Relaxed surfaces of Ta8N13 (C2/m)

Miller indices refer to the conventional cell with roughly a = 10.2 Å, b = 3.9 Å, c = 13.3 Å, beta = 93.3°. A slab's termination, or an adsorbate's site, needn't be the most stable one. Unless it was free, the lattice is the bulk crystal's, which may come from another functional.

A (110) slab (39 N and 24 Ta atoms), relaxed in r2SCAN with the first 21 atoms held:
63
Lattice="5.4568 0 0 -0.511 13.4513 0 0 0 24.6583" pbc="T T F"
N 0.549 9.025 11.114
N 0.592 12.651 11.184
N 1.189 5.789 11.314
N 1.798 2.558 11.501
Ta 1.675 10.836 11.575
Ta 2.193 7.638 11.728
Ta 2.754 0.529 11.84
Ta 2.716 4.341 11.881
N 3.082 9.423 12.097
N 3.09 12.16 12.141
N 3.788 6.672 12.329
N 4.485 1.184 12.518
N 4.493 3.92 12.561
Ta 4.86 9.002 12.777
Ta 4.821 12.815 12.818
Ta -0.075 5.706 12.93
Ta 0.443 2.508 13.083
N 0.32 10.786 13.157
N 0.93 7.555 13.345
N 1.527 0.693 13.474
N 1.569 4.319 13.544
N 2.162 9.137 7.479
N 2.125 12.696 7.552
N 2.94 5.888 7.657
N 3.327 2.542 7.83
Ta 3.532 7.775 8.145
Ta 2.981 10.916 8.061
Ta 3.993 0.612 8.269
Ta 4.037 4.309 8.27
N 4.595 9.598 8.358
N 4.527 12.223 8.457
N 0.521 4.09 8.74
N 0.025 7.038 8.65
N 0.476 1.243 8.79
Ta 0.762 8.924 9.027
Ta 0.726 12.862 9.102
Ta 1.439 5.798 9.208
Ta 1.852 2.554 9.352
N 1.829 10.86 9.57
N 2.575 7.62 9.747
N 3.002 0.739 9.862
N 3.08 4.366 9.892
N 4.496 8.978 14.766
N 4.573 12.605 14.796
N 5 5.724 14.912
N 0.289 2.484 15.089
Ta 0.267 10.79 15.306
Ta 0.68 7.546 15.45
Ta 1.392 0.482 15.556
Ta 1.356 4.42 15.631
N 1.598 9.254 15.918
N 1.643 12.101 15.869
N 2.094 6.305 16.008
N 3.048 1.12 16.201
N 2.98 3.746 16.301
Ta 3.538 9.035 16.388
Ta 3.582 12.732 16.389
Ta 4.043 5.569 16.513
Ta 4.594 2.428 16.597
N 4.248 10.802 16.828
N 4.635 7.456 17.001
N -0.007 0.648 17.106
N -0.044 4.207 17.179

A (102) slab (52 N and 32 Ta atoms), relaxed in r2SCAN with the first 36 atoms held:
84
Lattice="3.9278 0 0 0 24.8641 0 0 0 25.7599" pbc="T T F"
Ta 0 8.282 11.017
N 0 14.289 11.01
N 0 2.238 11.096
Ta 1.964 2.809 11.239
Ta 0 12.134 11.336
Ta 1.964 14.759 11.384
N 1.964 20.896 11.417
N 1.964 16.714 11.503
N 1.964 12.532 11.589
Ta 1.964 18.669 11.622
Ta 0 21.294 11.67
Ta 1.964 5.755 11.767
N 0 6.326 11.91
Ta 0 0.282 11.989
N 0 19.139 11.996
N 1.964 0.852 12.388
N 0 23.119 12.355
N 1.964 4.01 12.802
N 0 8.836 12.958
N 0 11.994 13.372
N 1.964 14.591 13.405
N 1.964 6.52 13.85
Ta 1.964 12.564 13.771
N 1.964 18.571 13.764
Ta 0 7.091 13.993
Ta 1.964 16.416 14.09
Ta 0 19.041 14.138
N 0 0.314 14.171
N 0 16.814 14.343
N 0 20.996 14.257
Ta 1.964 0.712 14.424
Ta 0 22.951 14.376
Ta 0 10.037 14.521
Ta 1.964 4.564 14.743
N 1.964 10.608 14.664
N 1.964 23.421 14.75
N 0 0.236 7.519
N 1.964 6.092 7.795
N 0 3.589 8.021
N 1.964 9.902 8.12
Ta 1.964 4.229 8.325
N 1.964 22.678 8.321
Ta 0 23.51 8.512
Ta 1.964 7.8 8.605
Ta 0 10.429 8.68
Ta 0 1.611 8.847
N 0 16.532 8.84
N 0 8.193 8.933
N 0 12.355 8.947
Ta 0 14.354 9.055
N 1.964 14.698 9.061
N 1.964 2.086 9.219
Ta 1.964 16.894 9.376
N 1.964 18.942 9.412
Ta 1.964 20.904 9.403
N 0 21.382 9.721
N 0 24.591 10.095
N 1.964 4.592 10.247
N 0 10.296 10.641
N 1.964 7.718 10.677
N 1.964 2.55 15.119
N 0 5.128 15.083
N 0 8.254 15.513
N 1.964 13.119 15.665
N 1.964 16.328 16.039
N 0 18.768 16.348
Ta 0 16.806 16.357
Ta 0 20.816 16.384
N 0 10.76 16.541
N 0 23.012 16.699
Ta 1.964 23.356 16.705
N 1.964 0.491 16.813
N 1.964 4.653 16.826
Ta 1.964 11.235 16.913
N 1.964 21.178 16.92
Ta 1.964 2.417 17.08
Ta 0 5.046 17.155
Ta 1.964 14.2 17.248
Ta 0 8.617 17.435
N 0 15.032 17.438
N 0 2.944 17.64
N 1.964 9.257 17.739
N 0 6.754 17.965
N 1.964 12.61 18.241

A (101) slab (39 N and 24 Ta atoms), relaxed in r2SCAN with the first 21 atoms held:
63
Lattice="3.9278 0 0 0 17.2055 0 0 0 26.1081" pbc="T T F"
Ta 1.964 1.143 11.43
N 0 1.438 11.797
N 1.964 3.288 11.811
N 0 8.047 11.932
N 1.964 14.704 11.911
N 0 12.224 12.014
Ta 0 10.086 12.234
Ta 0 3.614 12.315
Ta 1.964 12.719 12.333
N 1.964 10.498 12.794
N 0 5.428 13.054
N 1.964 0.358 13.314
Ta 0 7.242 13.793
Ta 1.964 15.342 13.775
Ta 0 0.77 13.874
N 0 15.837 14.094
N 0 2.808 14.176
N 1.964 13.357 14.198
N 1.964 7.567 14.297
N 0 9.418 14.311
Ta 1.964 9.713 14.678
N 1.964 15.05 7.547
Ta 0 15.301 7.7
N 0 0.016 7.898
N 1.964 8.911 7.911
N 0 11.386 7.95
N 1.964 5.148 8.036
Ta 0 9.516 8.364
Ta 1.964 0.411 8.499
Ta 1.964 6.936 8.65
N 0 7.343 9.064
N 1.964 2.107 9.248
N 0 14.389 9.48
Ta 1.964 4.084 9.644
Ta 0 12.094 9.69
Ta 1.964 14.683 9.889
N 1.964 12.597 10.122
N 0 10.125 10.226
N 1.964 16.786 10.195
N 0 4.317 10.275
N 1.964 6.162 10.549
Ta 0 6.442 10.867
Ta 0 4.413 15.241
N 1.964 4.693 15.559
N 0 6.538 15.833
N 0 0.731 15.882
N 1.964 11.275 15.913
N 1.964 15.465 15.987
Ta 1.964 13.378 16.219
Ta 0 15.967 16.418
Ta 1.964 6.771 16.465
N 0 13.672 16.628
N 1.964 8.748 16.86
N 0 3.512 17.044
Ta 1.964 3.919 17.458
Ta 1.964 10.445 17.609
Ta 0 1.34 17.744
N 1.964 5.707 18.072
N 1.964 1.945 18.197
N 0 10.84 18.21
N 0 16.675 18.158
Ta 0 12.76 18.409
N 1.964 13.011 18.561

A (203) slab (52 N and 32 Ta atoms), relaxed in r2SCAN with the first 33 atoms held:
84
Lattice="3.9278 0 0 -1.9639 20.7655 0 0 0 28.5026" pbc="T T F"
Ta 0 7.908 12.047
N 0 9.966 11.954
N 1.964 18.557 12.044
Ta 1.964 20.616 11.951
N 1.964 0.362 12.421
Ta 1.964 5.304 12.456
N 0 5.851 12.674
N 0 13.863 12.838
Ta 0 11.684 12.875
N 1.964 12.044 13.178
N 1.964 3.437 13.25
Ta 1.964 14.279 13.27
N 1.964 16.201 13.648
N 0 8.2 14.045
Ta 1.964 18.123 14.025
N 1.964 20.358 14.117
Ta 0 20.718 14.421
N 0 18.539 14.458
N 1.964 5.786 14.622
Ta 0 6.333 14.84
N 0 11.275 14.874
Ta 1.964 3.729 15.248
N 1.964 1.671 15.342
Ta 1.964 11.787 15.345
N 1.964 13.845 15.251
N 0 4.241 15.718
Ta 0 9.183 15.753
N 1.964 9.73 15.971
N 1.964 17.742 16.135
Ta 1.964 15.563 16.172
N 0 7.316 16.548
N 0 15.923 16.476
Ta 0 18.158 16.568
N 0 0.402 7.525
N 0 18.697 8.025
Ta 1.964 19.444 8.31
N 0 3.655 8.471
N 1.964 6.177 8.555
Ta 1.964 4.277 8.841
N 0 14.968 8.774
Ta 0 1.576 8.999
Ta 0 16.854 9.022
N 1.964 9.876 9.409
N 1.964 17.288 9.385
N 1.964 1.986 9.46
Ta 1.964 7.756 9.606
N 0 8.071 9.989
Ta 0 10.351 10.024
N 1.964 20.347 10.01
N 0 12.196 10.532
Ta 0 14.193 10.536
N 1.964 4.348 10.791
N 0 16.463 11.031
N 1.964 14.582 11.146
Ta 1.964 16.769 11.296
N 0 1.903 11.42
Ta 1.964 2.4 11.481
N 1.964 7.406 11.66
N 0 20.094 16.846
N 1.964 12.138 17.347
Ta 1.964 1.239 17.352
N 1.964 3.531 17.392
N 0 1.671 17.734
Ta 0 3.81 17.764
N 0 9.731 17.909
N 1.964 15.21 18.124
Ta 1.964 10.305 18.244
Ta 0 7.719 18.53
Ta 0 15.716 18.466
N 0 5.598 18.651
N 0 17.628 18.683
N 1.964 8.088 18.881
Ta 0 19.695 18.973
Ta 1.964 13.09 19.055
N 0 13.802 19.389
N 1.964 19.861 19.527
Ta 0 1.163 19.642
N 1.964 0.986 19.846
N 1.964 11.342 19.819
N 0 3.271 19.975
Ta 0 5.056 20.451
Ta 1.964 7.505 20.802
N 0 7.803 20.899
N 1.964 5.582 20.985

A (001) slab (26 N and 16 Ta atoms), relaxed in r2SCAN with the first 14 atoms held:
42
Lattice="3.9278 0 0 0 10.1823 0 0 0 28.3766" pbc="T T F"
Ta 0 1.99 12.622
N 1.964 2.685 12.649
Ta 1.964 7.081 12.622
N 0 7.776 12.649
N 0 0.483 14.027
N 1.964 5.574 14.027
N 0 3.197 14.439
Ta 1.964 3.668 14.437
N 1.964 8.288 14.439
Ta 0 8.759 14.437
Ta 0 1.435 15.817
Ta 1.964 6.526 15.817
N 1.964 2.032 15.877
N 0 7.123 15.877
N 0 2.699 7.377
Ta 1.964 3.068 7.737
N 1.964 4.631 8.807
N 0 9.783 8.771
N 1.964 1.954 9.283
N 0 6.946 9.285
Ta 0 1.33 9.44
Ta 1.964 6.484 9.568
Ta 0 8.781 10.38
Ta 1.964 3.69 10.725
N 1.964 8.235 10.777
N 0 3.181 10.852
N 0 0.489 11.25
N 1.964 5.556 11.288
N 0 9.864 16.718
N 1.964 4.859 16.875
N 0 2.515 17.65
N 1.964 7.638 17.625
Ta 0 8.14 17.762
Ta 1.964 2.902 17.984
Ta 0 0.578 18.636
N 1.964 1.062 18.912
Ta 1.964 5.71 18.855
N 0 6.267 19.004
N 1.964 3.996 19.531
N 0 9.057 19.689
Ta 0 7.385 20.577
N 1.964 6.926 20.849

A (40-3) slab (65 N and 40 Ta atoms), relaxed in r2SCAN with the first 43 atoms held:
105
Lattice="3.9278 0 0 1.9639 30.4074 0 0 0 27.7463" pbc="T T F"
Ta 1.964 17.221 11.552
N 3.928 30.178 11.933
N 1.964 12.699 11.954
N 1.964 15.334 12.272
N 1.964 28.263 12.293
Ta 1.964 10.813 12.674
N 1.964 8.642 12.894
Ta 3.928 22.262 12.945
N 3.928 24.29 12.937
Ta 3.928 28.169 12.874
N 3.928 20.12 13.033
N 3.928 1.178 13.202
Ta 3.928 3.218 13.166
N 3.928 5.821 13.239
Ta 3.928 8.425 13.312
N 3.928 10.465 13.276
N 1.964 21.931 13.445
N 1.964 17.76 13.54
Ta 1.964 19.788 13.533
N 1.964 3.001 13.583
Ta 1.964 13.881 13.604
Ta 1.964 0.83 13.804
N 3.928 13.788 14.185
N 3.928 26.716 14.206
N 1.964 11.872 14.545
N 3.928 29.351 14.524
Ta 3.928 24.83 14.926
Ta 3.928 11.778 15.126
N 3.928 22.659 15.146
Ta 3.928 5.871 15.197
N 3.928 7.9 15.189
N 3.928 3.729 15.285
Ta 1.964 17.235 15.418
N 1.964 15.194 15.454
N 1.964 19.838 15.491
N 1.964 24.482 15.528
Ta 1.964 22.441 15.564
N 1.964 5.54 15.697
N 1.964 1.37 15.792
Ta 1.964 3.398 15.785
N 3.928 17.017 15.835
Ta 3.928 27.898 15.855
Ta 3.928 14.847 16.056
N 3.928 14.78 7.66
N 3.928 10.946 8.149
Ta 3.928 13.03 8.447
N 3.928 5.576 8.472
N 1.964 8.552 8.75
Ta 1.964 10.529 8.735
Ta 1.964 5.465 8.773
N 1.964 12.727 8.892
N 1.964 3.542 9.008
Ta 3.928 15.876 9.201
Ta 3.928 3.045 9.518
N 1.964 16.209 9.603
N 1.964 28.716 9.729
N 3.928 1.261 9.887
N 3.928 14.075 10.185
N 1.964 24.889 10.46
Ta 1.964 8.334 10.609
Ta 1.964 14.161 10.646
N 1.964 5.987 10.669
N 1.964 10.335 10.683
Ta 1.964 27.106 10.684
N 3.928 17.58 11
N 3.928 21.911 11.011
Ta 3.928 19.961 11.101
Ta 3.928 24.704 11.057
Ta 1.964 30.129 11.061
N 3.928 7.895 11.156
N 1.964 19.464 11.228
N 3.928 26.694 11.186
N 3.928 3.817 11.281
Ta 3.928 5.869 11.341
N 3.928 10.29 16.421
N 1.964 27.806 16.435
N 3.928 12.899 16.802
N 3.928 25.835 16.807
Ta 3.928 8.357 17.184
Ta 1.964 26.01 17.297
N 3.928 6.246 17.397
N 1.964 21.888 17.368
N 1.964 17.711 17.483
Ta 1.964 19.989 17.466
Ta 1.964 0.537 17.55
N 1.964 8.095 17.676
N 1.964 3.716 17.752
Ta 3.928 17.353 17.778
N 3.928 0.527 17.883
Ta 1.964 5.846 17.885
N 3.928 15.456 17.907
N 3.928 28.984 17.887
Ta 3.928 11.385 18.01
N 3.928 19.532 18.041
N 1.964 11.301 18.656
Ta 1.964 28.648 18.687
N 1.964 26.766 18.998
Ta 1.964 9.42 19.192
N 1.964 1.38 19.43
N 3.928 9.298 19.376
Ta 1.964 3.596 19.729
N 1.964 5.5 19.739
Ta 3.928 1.05 19.815
N 3.928 3.105 20.301
N 1.964 29.628 20.327

A (20-1) slab (39 N and 24 Ta atoms), relaxed in r2SCAN with the first 29 atoms held:
63
Lattice="3.9278 0 0 1.9639 14.1965 0 0 0 30.1339" pbc="T T F"
Ta 1.964 8.273 11.735
N 3.928 1.326 12.17
N 1.964 6.171 12.161
N 3.928 8.025 12.282
N 1.964 12.87 12.273
Ta 3.928 5.924 12.708
N 3.928 3.922 13.037
Ta 1.964 11.122 13.284
Ta 3.928 0.103 13.715
N 1.964 9.014 13.846
N 3.928 10.875 13.933
N 1.964 0.102 14.304
Ta 3.928 8.865 14.292
N 3.928 6.284 14.633
Ta 3.928 3.702 14.974
N 1.964 12.465 14.963
N 3.928 1.693 15.333
N 1.964 3.553 15.421
Ta 3.928 12.464 15.552
Ta 1.964 1.445 15.983
N 3.928 8.645 16.229
Ta 3.928 6.643 16.558
N 3.928 4.542 16.985
N 3.928 13.893 16.993
N 1.964 6.396 17.105
N 3.928 11.241 17.097
Ta 1.964 4.294 17.531
N 1.964 2.293 17.86
Ta 3.928 9.493 18.107
N 3.928 14.092 7.712
Ta 3.928 12.506 8.826
N 3.928 10.382 8.891
Ta 1.964 1.291 8.977
N 1.964 12.301 9.288
N 3.928 1.68 9.374
Ta 1.964 9.998 9.51
N 1.964 7.881 9.676
Ta 1.964 5.937 10.203
N 3.928 13.956 10.296
N 3.928 5.312 10.415
N 1.964 3.28 10.455
Ta 1.964 14.077 10.786
Ta 3.928 3.128 11.027
N 1.964 10.321 11.427
Ta 3.928 12.648 18.53
N 3.928 7.43 18.664
N 1.964 9.271 18.725
N 1.964 12.615 19.103
Ta 1.964 7.126 19.194
N 1.964 4.905 19.404
Ta 1.964 1.738 19.73
N 3.928 10.815 19.79
N 3.928 1.764 20.047
Ta 1.964 10.998 20.254
N 3.928 14.04 20.355
N 1.964 6.999 21.081
Ta 1.964 13.841 21.212
N 1.964 2.852 21.443
Ta 1.964 5.122 21.353
N 1.964 12.026 21.809
Ta 3.928 2.606 21.872
N 3.928 4.703 21.994
N 3.928 0.871 22.666

A (205) slab (65 N and 40 Ta atoms), relaxed in r2SCAN with the first 40 atoms held:
105
Lattice="3.9278 0 0 -1.9639 29.2759 0 0 0 27.2234" pbc="T T F"
N 0 25.577 11.798
Ta 0 0.586 11.968
N 1.964 14.965 12.031
N 1.964 18.961 12.015
Ta 1.964 25.996 12.013
N 0 9.193 12.128
N 0 12.376 12.243
Ta 0 23.379 12.212
N 1.964 1.191 12.311
Ta 0 19.464 12.342
N 0 21.421 12.277
N 1.964 4.373 12.427
Ta 1.964 16.846 12.542
N 1.964 23.881 12.54
N 1.964 27.877 12.523
Ta 1.964 12.98 12.586
N 0 17.265 12.757
N 1.964 6.971 13.234
Ta 0 7.553 13.323
Ta 0 10.536 13.571
N 1.964 11.118 13.66
N 0 0.823 14.137
Ta 1.964 5.108 14.307
Ta 1.964 1.242 14.352
N 0 19.487 14.37
N 0 23.483 14.354
N 1.964 13.715 14.467
N 1.964 16.898 14.582
N 1.964 25.943 14.616
Ta 1.964 27.901 14.551
N 0 5.713 14.65
Ta 1.964 23.986 14.681
N 0 8.895 14.766
N 1.964 3.124 14.862
Ta 0 17.502 14.925
Ta 0 21.368 14.881
N 0 28.403 14.879
N 1.964 21.787 15.096
N 0 11.493 15.573
Ta 1.964 12.075 15.662
N 1.964 29.229 7.554
N 0 26.908 8.483
Ta 1.964 27.736 8.629
Ta 0 1.324 8.928
N 1.964 1.926 8.983
N 0 14.353 9.53
N 0 10.507 9.567
N 1.964 20.983 9.648
N 1.964 4.776 9.792
Ta 0 25.341 9.796
N 1.964 8.054 10.029
N 0 19.169 10.027
N 0 23.404 10.01
Ta 1.964 14.89 10.054
Ta 1.964 18.823 10.065
Ta 0 21.369 10.149
N 1.964 25.844 10.064
N 1.964 28.997 10.142
Ta 0 12.273 10.192
N 1.964 16.844 10.172
Ta 0 8.668 10.255
N 1.964 12.726 10.505
Ta 1.964 3.161 10.738
N 0 2.397 10.881
Ta 1.964 6.129 11.1
N 0 6.665 11.389
Ta 1.964 15.119 15.943
N 0 15.638 15.939
N 1.964 5.36 16.506
Ta 0 9.682 16.598
Ta 0 5.832 16.735
Ta 1.964 3.182 16.831
N 0 18.227 16.777
N 0 21.427 16.849
N 1.964 23.872 16.846
N 1.964 27.989 16.753
N 1.964 10.24 16.927
N 1.964 1.22 16.968
N 1.964 13.392 17.069
Ta 1.964 21.904 17.094
Ta 0 28.462 17.112
N 0 3.645 17.216
N 0 7.708 17.22
N 0 26.214 17.188
Ta 1.964 25.855 17.286
N 1.964 15.994 17.842
Ta 0 16.47 18.196
Ta 0 19.439 18.246
N 1.964 20.291 18.362
N 0 9.942 18.708
Ta 1.964 13.899 18.947
Ta 1.964 10.347 18.995
Ta 1.964 1.237 19.092
N 1.964 3.461 19.116
N 0 5.805 19.072
Ta 0 3.797 19.151
Ta 0 7.762 19.175
N 0 14.591 19.179
Ta 0 26.631 19.242
N 1.964 26.021 19.326
N 0 28.53 19.278
N 0 17.954 19.393
N 0 1.672 19.609
N 1.964 8.323 19.691
N 1.964 12.122 19.669
